Relaxed structures from a DFT study of interstitial O in a stack of amorphous Al2O3 between TaN(001) electrodes

They can include metastable forms and reference structures, such as a clean host or a free molecule. Learned potentials proposed many of the starting structures, and made any amorphous part.

A periodic cell (Al74N65O112Ta65), relaxed in r2SCAN:
316
Lattice="11.2093 0 0 0 11.2093 0 0.1236 -0.2526 26.5632" pbc="T T T"
N 1.837 3.634 0.029
Ta 8.213 5.102 0.001
Ta 5.819 6.665 0.036
Ta 1.952 1.437 0.127
Ta 6.583 2.42 0.076
Ta 10.845 3.064 0.094
Ta 4.075 4.095 0.068
Ta 3.233 8.29 0.149
N 9.54 9.693 0.088
Ta 4.926 10.847 0.138
N 7.013 0.267 0.179
Ta 9.22 0.668 0.192
Ta 1.35 5.781 0.17
Ta 9.926 7.495 0.162
Ta 0.451 10.257 0.201
Ta 8.656 2.818 1.992
Ta 6.065 4.43 2.043
N 2.587 1.556 2.114
Ta 4.569 2.086 2.076
Ta 10.491 5.49 2.053
Ta 7.83 7.068 2.055
Ta 5.251 8.843 2.083
Ta 1.642 3.426 2.185
N 8.299 4.942 2.211
Ta 3.466 6.318 2.174
Ta 0.996 7.727 2.184
N 7.504 9.211 2.15
N 0.546 9.727 2.234
Ta 9.652 9.898 2.225
Ta 2.419 10.687 2.205
N 4.654 11.023 2.186
N 6.669 2.313 2.347
N 10.732 3.313 2.309
N 3.852 4.121 2.335
N 1.465 5.516 2.32
N 5.655 6.646 2.268
N 9.959 7.654 2.317
N 3.062 8.553 2.257
Ta 6.878 0.138 2.41
N 8.99 0.747 2.406
Ta 11.132 1.163 2.351
Ta 2.045 1.443 4.207
N 6.107 4.528 4.219
Ta 7.257 9.434 4.243
N 4.244 1.85 4.293
N 8.585 2.798 4.309
N 10.504 5.396 4.294
N 7.768 7.253 4.338
Ta 0.394 10.307 4.313
Ta 4.885 11.027 4.347
N 1.778 3.649 4.434
Ta 8.272 5.016 4.412
Ta 1.461 5.933 4.381
N 3.64 6.116 4.357
N 0.827 8.072 4.44
Ta 3.051 8.27 4.404
N 5.192 8.816 4.445
N 2.617 10.531 4.398
Ta 6.404 2.409 4.543
Ta 3.954 3.969 4.539
Ta 5.74 6.584 4.523
Ta 9.929 7.424 4.5
N 9.436 9.645 4.464
Ta 9.138 0.61 4.606
Ta 10.634 3.329 4.612
N 6.982 0.321 4.709
N 11.179 1.23 4.674
N 2.213 1.49 6.429
Ta 6.253 4.602 6.478
N 1.329 5.68 6.477
Ta 3.443 6.455 6.53
N 2.891 8.648 6.503
N 0.474 10.152 6.547
Ta 4.355 2.071 6.571
Ta 8.677 3.097 6.557
N 4.059 4.343 6.638
Ta 10.3 5.504 6.626
Ta 7.916 6.946 6.574
N 9.865 7.792 6.556
O 7.33 9.165 6.613
N 4.782 11.104 6.581
N 6.576 2.374 6.739
N 10.923 3.368 6.667
Ta 1.972 3.588 6.662
N 5.701 6.78 6.672
Ta 0.862 7.907 6.687
Ta 9.543 9.969 6.708
N 9.117 0.988 6.777
Ta 5.051 8.923 6.757
Ta 7.056 0.247 6.904
Ta 0.077 1.18 6.913
Ta 2.565 10.693 6.87
N 8.238 5.043 7.32
N 5.949 4.448 8.601
Ta 1.435 5.955 8.597
Ta 10.951 3.234 8.738
Ta 3.822 4.057 8.708
N 7.978 7.287 8.724
Ta 10.083 7.654 8.675
Ta 3.196 8.466 8.734
Ta 2.091 1.601 8.842
Ta 6.417 2.288 8.815
N 3.487 6.266 8.779
Ta 5.448 6.803 8.764
Ta 0.486 10.227 8.794
Ta 4.943 10.965 8.846
Ta 9.031 0.67 8.911
N 4.306 1.96 8.871
N 8.619 2.925 8.928
N 1.733 3.797 8.872
N 10.526 5.461 8.883
Ta 7.435 9.479 8.902
N 1.042 8.084 8.96
N 5.375 8.861 9.013
N 9.579 9.761 8.954
N 2.715 10.637 9.086
N 6.965 0.307 9.241
N 11.168 1.087 9.236
Ta 7.694 5.231 9.266
N 6.31 6.18 10.442
O 6.643 2.877 10.848
O 1.294 5.929 10.828
O 10.369 7.36 10.814
Al 8.682 2.963 10.872
O 10.689 3.37 10.853
O 3.828 4.36 10.877
Al 10.643 5.409 10.879
Al 1.09 7.934 10.893
O 2.898 8.479 10.884
O 4.621 10.842 10.949
O 9.23 1.209 10.988
O 1.74 1.697 10.993
O 8.713 4.907 10.967
O 7.591 9.164 10.994
O 0.85 9.944 10.996
Al 2.818 10.307 11.009
Al 11.102 1.535 11.117
Al 6.989 7.534 11.338
Al 5.202 3.575 11.691
Al 2.551 5.132 11.872
Al 5.305 0.5 12.291
O 4.388 2.062 12.341
O 7.124 0.297 12.546
O 5.781 8.023 12.509
Al 8.078 9.959 12.513
O 2.672 -0.079 12.629
Al 2.55 1.89 12.556
O 11.138 0.637 12.738
O 8.611 3.151 12.679
O 10.381 5.669 12.701
O 8.112 6.941 12.719
Al 10.054 7.523 12.721
O 0.672 8.033 12.665
O 9.754 9.416 12.664
Al 0.217 10.034 12.71
Al 8.737 5.021 12.797
O 2.017 3.787 12.901
O 2.895 6.471 13.008
O 5.594 4.53 13.078
Al 4.311 7.459 13.212
Al 8.034 1.642 13.303
O 3.375 8.775 13.917
O 4.932 0.015 14.017
Al 6.837 7.579 13.963
Al 1.83 7.915 13.97
O 7.659 9.168 14.149
Al 3.306 10.49 14.131
O 1.748 1.754 14.269
Al 11.002 1.276 14.373
O 6.708 2.25 14.38
Al 6.521 4.007 14.383
O 8.054 4.901 14.405
O 0.984 9.678 14.435
O 9.115 0.818 14.451
Al 1.284 3.734 14.538
O 5.287 7.091 14.646
O 10.073 7.617 14.709
O 10.822 2.985 14.801
Al 5.646 1.106 15.196
Al 8.707 8.461 15.431
O 1.561 7.133 15.52
O 7.525 7.111 15.74
O 2.807 11.037 15.734
Al 11.063 6.538 15.764
Al 2.625 1.649 15.906
O 2.406 3.488 15.895
Al 8.579 0.242 16.016
O 11.243 0.493 15.983
O 4.427 2.101 15.978
O 6.145 4.725 16.03
Al 10.248 4.059 16.098
Al 7.924 5.308 16.135
Al 1.194 10.357 16.073
O 3.821 5.554 16.174
Al 5.362 6.359 16.187
O 6.78 0.268 16.277
Al 4.034 3.829 16.541
O 8.493 3.616 16.573
O 8.925 9.804 16.573
O 9.586 5.749 16.651
Al 2.452 6.311 16.841
O 9.244 1.201 17.344
O 1.789 1.49 17.502
Al 11.132 1.556 17.482
O 11.164 7.271 17.513
O 10.954 3.352 17.592
O 0.981 9.748 17.739
O 5.537 7.062 17.76
Al 8.177 2.501 17.865
O 2.931 7.658 17.896
Al 6.157 0.259 17.995
O 6.484 2.057 18.148
O 1.905 5.311 18.2
O 4.199 3.822 18.27
Al 9.68 6.547 18.317
O 4.869 10.39 18.312
O 8.497 7.969 18.365
Al 1.273 8.083 18.365
Al 8.703 9.705 18.377
O 8.031 5.667 18.683
Al 6.987 7.139 18.728
Al 0.525 4.408 18.768
O 7.476 10.842 19.011
O 11.133 1.072 19.24
Al 2.375 1.573 19.18
Al 4.338 7.552 19.215
Al 5.381 2.9 19.328
Al 0.494 10.548 19.334
O 4.139 1.53 19.434
O 10.094 9.777 19.366
O 8.778 2.941 19.489
O 1.704 3.244 19.545
Al 3.088 4.63 19.51
O 2.232 -0.174 19.638
O 10.615 5.58 19.556
Al 3.929 10.429 19.753
O 6.255 4.325 19.984
Al 7.969 4.476 20.003
O 4.072 6 20.034
O 6.094 7.93 19.978
O 1.094 7.756 20.061
O 3.475 8.771 20.284
Al 9.898 1.801 20.388
Al 7.378 0.08 20.871
O 6.341 1.787 20.905
O 4.052 3.588 20.88
O 9.151 0.391 21.076
O 1.632 5.132 21.098
Al 0.167 6.505 21.113
O 0.514 10.103 21.136
Al 5.115 5.043 21.245
Al 9.789 9.674 21.171
O 4.634 -0.157 21.263
O 2.341 1.634 21.341
Al 4.285 1.694 21.287
O 10.822 3.01 21.285
O 7.867 9.473 21.282
Al 1.428 3.282 21.374
Al 1.985 8.664 21.381
O 10.157 7.841 21.496
O 8.41 4.981 21.58
Al 6.726 8.063 21.69
Al 1.59 0.122 21.897
O 5.946 6.416 21.993
Al 9.66 3.969 22.369
O 10.803 5.358 22.619
O 1.461 7.364 22.569
O 2.575 10.039 22.605
O 6.856 0.098 22.698
O 8.508 2.613 22.684
O 5.367 8.741 22.739
Al 6.621 2.317 22.753
O 6.09 4.138 22.848
Al 5.21 10.503 22.843
Al 1.947 5.394 22.927
O 7.925 7.325 22.909
O 0.419 0.839 23
O 4.802 1.835 22.973
Al 7.34 5.623 23.044
O 3.736 5.665 23.042
O 1.747 3.552 23.096
Al 9.515 7.912 23.141
O 9.75 9.761 23.12
Al 4.646 7.253 23.477
Al 8.158 10.55 23.617
Al 1.002 2.227 24.037
Al 4.848 4.589 24.141
O 8.676 4.928 24.25
Al 10.842 10.949 24.159
O 10.626 3.121 24.343
Al 8.77 2.346 24.447
Al 10.569 5.336 24.444
O 4.487 10.849 24.436
O 9.16 0.526 24.491
O 6.933 2.096 24.547
O 5.75 6.226 24.488
O 10.456 7.271 24.489
Al 1.17 7.685 24.463
O 3.17 8.142 24.481
Al 2.791 10.013 24.454
O 2.461 1.286 24.577
Al 4.211 1.664 24.609
O 1.276 5.787 24.573
O 7.506 9.361 24.626
O 0.894 9.62 24.556
N 0.123 0.733 25.759
N 8.821 2.623 26.324
N 6.297 4.299 26.325
N 10.548 5.049 26.351
N 7.977 7.008 26.383
N 5.373 8.475 26.358
N 2.797 10.243 26.446
N 4.51 1.585 26.478
N 1.113 7.738 26.491
Ta 7.395 9.078 26.511
N 3.675 5.944 26.553

A periodic cell (Al74N65O112Ta65), relaxed in r2SCAN:
316
Lattice="11.2093 0 0 0 11.2093 0 0.1236 -0.2526 26.5632" pbc="T T T"
Ta 8.219 5.09 0.016
Ta 5.822 6.746 0.025
Ta 1.951 1.463 0.134
Ta 6.589 2.431 0.084
Ta 10.842 3.064 0.098
N 1.835 3.651 0.074
Ta 4.111 4.082 0.101
N 3.536 6.213 0.056
Ta 3.236 8.316 0.136
N 9.551 9.699 0.116
Ta 4.941 10.868 0.117
N 7.031 0.277 0.189
Ta 9.237 0.672 0.206
Ta 1.316 5.788 0.194
Ta 9.942 7.503 0.172
Ta 0.459 10.275 0.204
Ta 8.682 2.848 2.001
Ta 10.46 5.486 2.035
Ta 5.319 8.873 2.008
N 2.605 1.554 2.121
Ta 4.581 2.106 2.084
Ta 6.072 4.464 2.09
Ta 7.865 7.093 2.065
Ta 1.665 3.448 2.228
N 8.281 4.964 2.243
Ta 3.441 6.343 2.219
N 5.654 6.677 2.24
Ta 1.044 7.761 2.218
N 3.146 8.576 2.205
N 7.531 9.237 2.226
N 0.571 9.748 2.219
Ta 2.457 10.689 2.223
N 4.707 11.04 2.196
Ta 11.173 1.164 2.349
N 6.691 2.321 2.344
N 10.757 3.318 2.32
N 10.008 7.646 2.338
Ta 9.657 9.891 2.253
Ta 6.905 0.123 2.436
N 9.022 0.771 2.399
N 3.842 4.154 2.356
N 1.421 5.542 2.367
Ta 2.102 1.479 4.238
N 5.108 8.822 4.249
N 4.322 1.819 4.344
N 8.642 2.808 4.329
N 6.097 4.698 4.252
N 10.486 5.401 4.317
N 7.813 7.237 4.309
Ta 2.961 8.295 4.29
Ta 0.424 10.305 4.29
Ta 1.44 5.952 4.445
N 3.632 6.186 4.44
Ta 7.27 9.401 4.396
N 2.647 10.544 4.409
Ta 4.955 10.961 4.389
Ta 6.461 2.515 4.526
N 1.806 3.667 4.471
Ta 4.028 3.974 4.502
Ta 8.265 5.015 4.457
Ta 5.76 6.809 4.528
Ta 9.932 7.429 4.527
N 0.79 8.082 4.477
N 9.485 9.638 4.497
Ta 9.202 0.613 4.575
Ta 10.699 3.339 4.602
N 7.035 0.392 4.676
N 0.038 1.222 4.679
N 2.215 1.427 6.509
Ta 6.277 4.569 6.489
N 1.239 5.665 6.539
N 3.223 8.573 6.453
Ta 5.372 8.963 6.509
N 0.581 10.082 6.495
Ta 4.316 2.081 6.605
Ta 8.659 3.043 6.606
N 4.087 4.328 6.61
Ta 10.26 5.37 6.624
Ta 3.39 6.388 6.609
Ta 7.924 6.942 6.552
N 10.033 7.633 6.626
N 4.724 11.1 6.622
N 6.547 2.315 6.7
N 10.919 3.245 6.653
Ta 1.978 3.577 6.678
N 5.673 6.71 6.673
Ta 1.064 7.936 6.695
O 7.664 9.118 6.694
Ta 9.703 9.926 6.694
N 9.047 0.871 6.752
Ta 6.948 0.176 6.869
Ta 0.069 1.033 6.901
Ta 2.601 10.573 6.861
N 8.228 5.03 7.336
N 5.968 4.429 8.608
Ta 1.459 5.89 8.632
Ta 10.949 3.247 8.723
Ta 3.841 4.041 8.713
Ta 5.448 6.827 8.743
Ta 10.117 7.682 8.718
Ta 3.177 8.413 8.699
Ta 2.089 1.649 8.85
Ta 6.445 2.293 8.792
N 3.508 6.221 8.838
N 8.03 7.289 8.752
N 5.335 8.908 8.842
Ta 0.528 10.167 8.779
Ta 4.962 11.028 8.848
Ta 9.078 0.635 8.897
N 4.315 1.93 8.89
N 8.635 2.887 8.901
N 1.749 3.787 8.907
N 10.527 5.458 8.886
Ta 7.42 9.477 8.87
N 9.593 9.747 8.943
N 1.091 8.01 9.063
N 2.722 10.622 9.081
N 7.005 0.313 9.194
N 11.196 1.061 9.222
Ta 7.694 5.275 9.265
N 6.269 6.224 10.422
O 6.665 2.839 10.812
O 10.676 3.372 10.842
O 9.235 1.194 10.947
Al 8.649 2.934 10.866
O 3.86 4.293 10.871
Al 10.616 5.375 10.908
O 1.277 5.879 10.862
O 10.369 7.349 10.861
O 4.651 10.82 10.935
O 1.742 1.736 10.989
O 8.678 4.888 10.964
Al 1.044 7.887 10.972
O 3.059 8.445 11.026
O 7.637 9.183 10.96
O 0.92 9.848 11.048
Al 2.828 10.33 10.997
Al 11.102 1.551 11.108
Al 7.037 7.551 11.295
Al 5.243 3.521 11.687
Al 2.567 5.045 11.835
Al 5.271 0.45 12.34
O 4.409 2.043 12.352
O 5.758 8.147 12.358
Al 4.079 7.809 12.48
Al 8.086 9.953 12.512
O 2.698 -0.02 12.581
O 7.108 0.279 12.563
Al 2.56 1.887 12.564
O 11.131 0.657 12.705
O 8.582 3.121 12.673
O 10.312 5.649 12.715
O 8.028 6.927 12.726
O 9.766 9.399 12.675
Al 0.225 10.045 12.748
Al 8.655 5.011 12.811
Al 10.041 7.503 12.791
O 0.689 7.956 12.771
O 2.03 3.763 12.921
O 2.99 6.437 12.864
O 5.748 4.49 13.012
Al 8.019 1.619 13.338
O 3.267 8.792 13.725
Al 1.996 7.589 13.894
Al 6.646 7.644 13.87
O 4.85 -0.031 14.041
O 7.61 9.144 14.123
Al 3.132 10.481 14.136
O 1.759 1.73 14.294
Al 11.026 1.232 14.381
O 6.695 2.206 14.409
Al 6.541 3.97 14.4
O 0.988 9.939 14.4
O 9.116 0.778 14.457
O 8.085 4.854 14.46
Al 1.286 3.707 14.565
O 5.167 7.205 14.575
O 10.006 7.608 14.728
O 10.821 2.954 14.8
Al 5.611 1.052 15.202
Al 8.596 8.408 15.433
O 1.556 7.126 15.508
Al 11.039 6.54 15.756
O 7.426 7.069 15.802
O 2.815 11.034 15.797
Al 2.652 1.659 15.946
O 2.45 3.497 15.889
Al 8.568 0.217 16.028
O 11.211 0.52 16.036
O 4.444 2.095 15.997
O 6.075 4.703 16.004
Al 10.197 4.041 16.068
Al 5.361 6.455 16.085
Al 1.176 10.403 16.101
Al 7.875 5.29 16.187
O 3.824 5.595 16.166
O 6.762 0.239 16.288
Al 4.109 3.874 16.508
O 8.456 3.595 16.599
O 9.573 5.731 16.64
O 8.87 9.763 16.57
Al 2.461 6.325 16.847
O 9.214 1.175 17.372
O 1.777 1.509 17.526
Al 11.114 1.574 17.504
O 11.146 7.273 17.498
O 10.928 3.364 17.578
O 5.491 7.074 17.735
O 0.956 9.759 17.756
Al 8.152 2.473 17.883
O 2.898 7.68 17.9
Al 6.135 0.243 18.001
O 6.462 2.039 18.165
O 1.886 5.325 18.192
O 4.193 3.829 18.253
Al 9.658 6.541 18.296
O 4.844 10.384 18.333
O 8.484 7.954 18.392
Al 1.241 8.089 18.365
Al 8.675 9.693 18.379
O 7.987 5.644 18.618
Al 0.505 4.421 18.749
Al 6.95 7.132 18.685
O 7.45 10.828 19.026
Al 2.356 1.588 19.202
Al 4.319 7.561 19.192
O 11.12 1.086 19.261
Al 5.358 2.905 19.317
Al 0.465 10.555 19.342
O 4.12 1.538 19.446
O 10.065 9.786 19.369
O 8.759 2.94 19.497
O 1.683 3.268 19.545
Al 3.081 4.634 19.477
O 10.584 5.583 19.546
O 2.206 -0.163 19.68
Al 3.908 10.431 19.773
O 6.235 4.328 19.983
Al 7.947 4.483 19.975
O 4.048 6.009 20.022
O 6.088 7.912 19.968
O 1.066 7.761 20.062
O 3.459 8.77 20.293
Al 9.879 1.81 20.403
Al 7.363 0.086 20.878
O 6.331 1.792 20.92
O 4.033 3.602 20.874
O 9.133 0.398 21.086
O 1.597 5.156 21.109
Al 0.141 6.512 21.111
O 0.486 10.101 21.139
Al 5.092 5.056 21.229
Al 9.773 9.675 21.175
O 4.617 -0.143 21.278
O 2.326 1.661 21.342
Al 4.276 1.712 21.293
O 10.804 3.024 21.294
O 7.848 9.481 21.301
Al 1.41 3.311 21.37
Al 1.964 8.665 21.379
O 10.136 7.845 21.509
O 8.382 4.993 21.556
Al 6.713 8.064 21.679
Al 1.582 0.128 21.862
O 5.908 6.426 22.004
Al 9.63 3.992 22.349
O 10.773 5.367 22.624
O 1.444 7.371 22.576
O 2.553 10.048 22.6
O 6.847 0.112 22.718
O 8.502 2.624 22.69
O 5.361 8.749 22.739
Al 6.614 2.327 22.758
Al 5.208 10.508 22.846
O 6.083 4.148 22.856
Al 1.929 5.412 22.929
O 7.907 7.317 22.903
O 0.424 0.842 22.993
O 4.791 1.867 22.981
Al 7.323 5.621 23.036
O 1.734 3.57 23.094
O 3.716 5.665 23.055
O 9.747 9.773 23.12
Al 9.488 7.926 23.155
Al 4.643 7.251 23.46
Al 8.155 10.556 23.625
Al 0.998 2.235 24.017
Al 4.832 4.593 24.143
O 8.666 4.919 24.244
Al 10.842 10.958 24.151
Al 8.776 2.357 24.45
O 10.634 3.11 24.378
Al 10.555 5.349 24.441
Al 2.781 10.014 24.441
O 4.471 10.869 24.428
O 9.161 0.535 24.5
O 5.727 6.228 24.499
O 10.443 7.282 24.498
Al 1.163 7.692 24.465
O 3.151 8.148 24.474
O 2.455 1.329 24.596
Al 4.207 1.678 24.614
O 6.932 2.119 24.563
O 1.262 5.794 24.582
O 7.541 9.346 24.629
O 0.885 9.628 24.565
N 0.128 0.736 25.764
N 8.823 2.622 26.333
N 10.535 5.055 26.341
N 5.353 8.522 26.276
N 6.298 4.345 26.39
N 7.994 6.997 26.381
N 2.797 10.266 26.438
N 4.525 1.593 26.481
N 1.122 7.744 26.499
Ta 7.403 9.078 26.528

A periodic cell (Al74N65O112Ta65), relaxed in r2SCAN:
316
Lattice="11.2093 0 0 0 11.2093 0 0.1236 -0.2526 26.5632" pbc="T T T"
N 9.543 9.74 0.043
N 7.041 0.28 0.078
Ta 1.96 1.474 0.134
Ta 6.571 2.405 0.094
Ta 10.858 3.109 0.118
N 1.858 3.664 0.072
Ta 4.122 4.138 0.086
Ta 9.937 7.566 0.129
Ta 3.238 8.303 0.134
Ta 4.925 10.891 0.097
Ta 9.226 0.708 0.189
Ta 1.353 5.798 0.186
Ta 0.472 10.278 0.197
Ta 7.868 7.103 1.942
Ta 8.756 2.814 2.019
Ta 5.276 8.808 2.002
N 2.618 1.57 2.126
Ta 4.631 1.978 2.084
Ta 6.066 4.566 2.072
Ta 10.49 5.559 2.067
Ta 1.65 3.444 2.214
N 8.319 4.973 2.188
Ta 3.486 6.295 2.167
N 5.674 6.686 2.229
Ta 0.988 7.736 2.204
N 7.432 9.387 2.23
N 0.589 9.737 2.223
Ta 9.695 9.899 2.194
Ta 2.452 10.699 2.208
N 4.676 10.932 2.174
Ta 6.827 0.361 2.257
N 3.9 4.075 2.335
N 9.963 7.682 2.344
N 3.089 8.522 2.256
N 9.005 0.73 2.424
Ta 11.157 1.172 2.361
N 6.723 2.546 2.374
N 10.767 3.358 2.35
N 1.468 5.535 2.364
N 7.793 7.156 3.997
Ta 2.061 1.463 4.226
N 4.305 1.855 4.322
N 6.081 4.706 4.268
N 10.429 5.504 4.349
N 5.199 8.895 4.278
Ta 0.454 10.314 4.294
Ta 4.902 11.033 4.344
N 8.658 2.839 4.402
N 3.653 6.196 4.386
N 0.784 8.076 4.436
Ta 2.991 8.327 4.401
N 9.585 9.704 4.365
N 2.674 10.554 4.434
N 7.024 0.321 4.517
N 1.804 3.659 4.487
Ta 4.044 3.981 4.498
Ta 8.213 5.091 4.516
Ta 1.435 5.945 4.457
Ta 7.362 9.323 4.498
Ta 9.192 0.591 4.616
Ta 6.46 2.506 4.558
Ta 10.719 3.417 4.603
Ta 5.82 6.847 4.596
N 11.201 1.247 4.681
Ta 9.773 7.511 4.669
O 8.382 8.371 5.906
N 2.301 1.479 6.41
Ta 6.204 4.518 6.53
N 1.192 5.678 6.544
N 3.284 8.596 6.482
N 0.51 10.106 6.543
Ta 4.364 2.027 6.593
N 3.948 4.225 6.613
Ta 3.359 6.356 6.588
Ta 1.166 7.934 6.621
Ta 5.408 8.877 6.593
N 4.796 11.051 6.56
N 6.575 2.262 6.702
Ta 8.597 3.075 6.661
N 10.808 3.237 6.67
Ta 10.178 5.405 6.667
N 5.529 6.611 6.7
N 10.35 7.58 6.75
Ta 9.539 9.783 6.724
Ta 6.999 0.062 6.759
N 9.16 0.829 6.774
Ta 1.794 3.567 6.751
Ta 0.219 1.088 6.919
Ta 2.633 10.614 6.867
Ta 7.594 6.927 7.054
N 8.166 5.019 7.464
N 5.853 4.313 8.619
Ta 1.451 5.776 8.639
Ta 3.765 4.008 8.741
Ta 3.059 8.556 8.671
Ta 6.404 2.238 8.755
Ta 10.9 3.305 8.753
N 3.46 6.271 8.791
Ta 5.384 6.86 8.819
Ta 10.003 7.733 8.796
Ta 0.561 10.231 8.785
Ta 4.874 10.946 8.831
Ta 9.038 0.582 8.89
Ta 2.132 1.654 8.896
N 4.313 1.913 8.886
N 8.609 2.836 8.912
N 10.528 5.456 8.911
N 5.234 8.87 8.947
Ta 7.461 9.367 8.872
N 1.685 3.736 9.038
N 1.01 7.984 8.969
N 9.644 9.782 9.009
N 6.956 0.217 9.082
N 11.174 1.135 9.175
N 2.68 10.704 9.156
N 8.132 7.232 9.279
Ta 7.527 5.118 9.369
N 6.123 6.132 10.455
O 6.669 2.863 10.787
O 9.23 1.16 10.933
Al 8.653 2.909 10.906
O 10.642 3.351 10.869
O 3.848 4.274 10.871
Al 10.584 5.391 10.928
O 1.27 5.874 10.86
O 10.407 7.37 10.898
Al 1.024 7.887 10.945
O 4.628 10.822 10.945
O 1.729 1.695 11.005
O 8.672 4.857 11.008
O 2.978 8.469 10.961
O 7.663 9.217 11.027
Al 2.792 10.375 11.032
Al 11.086 1.528 11.105
Al 7.164 7.502 11.076
O 0.896 9.858 11.053
Al 5.248 3.526 11.701
Al 2.555 5.037 11.833
O 5.729 8.096 12.157
Al 5.281 0.445 12.346
Al 4.046 7.828 12.312
O 4.412 2.04 12.351
Al 8.113 9.954 12.55
O 2.689 -0.019 12.616
O 7.118 0.284 12.605
Al 2.554 1.888 12.59
O 8.024 6.902 12.637
O 11.128 0.642 12.715
O 8.574 3.103 12.721
O 10.31 5.651 12.736
O 9.788 9.39 12.743
O 3.024 6.445 12.815
Al 10.058 7.505 12.824
O 0.718 7.955 12.776
Al 0.243 10.029 12.773
O 2.028 3.758 12.924
Al 8.646 5.016 12.853
O 5.788 4.464 13.03
Al 8.018 1.613 13.409
Al 6.615 7.658 13.598
O 3.346 8.772 13.672
Al 2.048 7.59 13.879
O 4.865 -0.035 14.044
O 7.589 9.056 14.128
Al 3.159 10.453 14.149
O 1.76 1.723 14.306
Al 11.05 1.23 14.387
Al 6.571 3.988 14.444
O 1.056 9.904 14.409
O 9.123 0.742 14.488
O 6.706 2.216 14.46
O 8.083 4.928 14.53
Al 1.281 3.759 14.582
O 5.366 7.159 14.579
O 10.822 2.947 14.786
O 9.948 7.555 14.75
Al 5.62 1.045 15.218
O 1.581 7.137 15.492
Al 8.512 8.312 15.489
Al 11.065 6.522 15.738
O 2.848 11.03 15.804
Al 2.672 1.668 15.943
O 2.482 3.506 15.873
O 11.231 0.498 16.031
O 4.457 2.089 16.007
Al 8.579 0.157 16.052
Al 10.202 3.996 16.068
O 6.077 4.654 16.062
O 3.856 5.623 16.113
Al 5.436 6.446 16.102
Al 1.213 10.396 16.109
O 7.467 7.024 16.229
O 6.77 0.214 16.295
Al 7.901 5.24 16.347
Al 4.147 3.896 16.48
O 8.478 3.526 16.597
O 8.826 9.696 16.603
O 9.665 5.651 16.657
Al 2.505 6.345 16.831
O 9.239 1.117 17.394
O 1.796 1.504 17.521
Al 11.138 1.548 17.505
O 11.157 7.283 17.475
O 10.953 3.334 17.57
O 5.417 7.06 17.752
O 0.968 9.766 17.762
Al 8.17 2.416 17.888
O 2.896 7.695 17.903
Al 6.143 0.222 18.005
O 6.473 2.018 18.164
O 4.202 3.84 18.231
O 1.898 5.33 18.162
Al 9.695 6.533 18.286
O 4.854 10.367 18.342
Al 1.243 8.091 18.357
Al 8.691 9.668 18.421
O 7.977 5.592 18.5
Al 6.973 7.147 18.542
O 8.564 7.929 18.55
Al 0.52 4.42 18.723
O 7.46 10.822 19.036
Al 2.365 1.589 19.203
Al 4.337 7.558 19.193
O 11.16 1.096 19.272
Al 5.36 2.91 19.283
O 4.132 1.548 19.437
Al 3.093 4.638 19.447
O 10.089 9.827 19.384
Al 0.496 10.559 19.352
O 8.774 2.935 19.487
O 1.701 3.283 19.535
O 10.594 5.575 19.538
O 2.232 -0.165 19.676
Al 3.921 10.421 19.782
O 6.242 4.328 19.949
Al 7.95 4.489 19.921
O 6.141 7.886 19.91
O 4.042 6.01 20.02
O 1.066 7.777 20.058
O 3.481 8.763 20.311
Al 9.904 1.815 20.395
Al 7.375 0.107 20.878
O 6.347 1.802 20.921
O 4.041 3.609 20.861
O 9.145 0.421 21.095
O 1.589 5.174 21.11
Al 0.145 6.529 21.111
Al 5.107 5.059 21.191
Al 9.791 9.698 21.183
O 0.509 10.118 21.153
O 4.632 -0.129 21.276
O 2.333 1.672 21.333
Al 4.296 1.726 21.281
O 10.815 3.04 21.283
O 7.86 9.507 21.306
Al 1.424 3.33 21.36
Al 1.971 8.678 21.378
O 8.374 5.013 21.505
O 10.153 7.873 21.523
Al 6.733 8.07 21.625
Al 1.594 0.147 21.882
O 5.893 6.443 21.979
Al 9.624 4.021 22.293
O 10.763 5.377 22.62
O 1.454 7.382 22.575
O 2.571 10.062 22.603
O 6.852 0.147 22.725
O 8.521 2.658 22.695
O 5.38 8.759 22.711
Al 6.628 2.338 22.756
O 6.089 4.162 22.824
Al 5.226 10.512 22.838
Al 1.931 5.43 22.922
O 7.911 7.317 22.865
O 0.429 0.87 23.001
O 4.795 1.894 22.977
Al 7.317 5.634 23.012
O 1.74 3.588 23.087
O 3.713 5.678 23.052
O 9.758 9.809 23.125
Al 9.474 7.959 23.157
Al 4.665 7.252 23.407
Al 8.17 10.602 23.621
Al 1.004 2.267 24.019
Al 4.83 4.6 24.105
Al 10.847 -0.224 24.16
O 8.665 4.918 24.235
O 10.661 3.149 24.431
Al 10.559 5.35 24.441
Al 2.788 10.011 24.437
O 4.476 10.885 24.417
O 9.171 0.587 24.498
Al 8.78 2.423 24.465
O 5.748 6.233 24.457
O 10.45 7.301 24.478
Al 1.162 7.705 24.455
O 3.156 8.158 24.473
O 2.45 1.351 24.591
Al 4.201 1.669 24.597
O 6.941 2.171 24.566
O 1.256 5.8 24.58
O 7.559 9.356 24.585
O 0.894 9.649 24.559
N 0.129 0.751 25.784
N 7.999 7.023 26.229
N 5.365 8.555 26.261
N 8.818 2.667 26.375
N 6.301 4.349 26.386
N 10.528 5.109 26.372
N 2.8 10.273 26.436
N 4.478 1.61 26.464
Ta 8.299 4.889 26.532
N 3.688 5.958 26.539
Ta 5.946 6.524 26.527
N 1.111 7.763 26.493
Ta 7.436 9.078 26.481
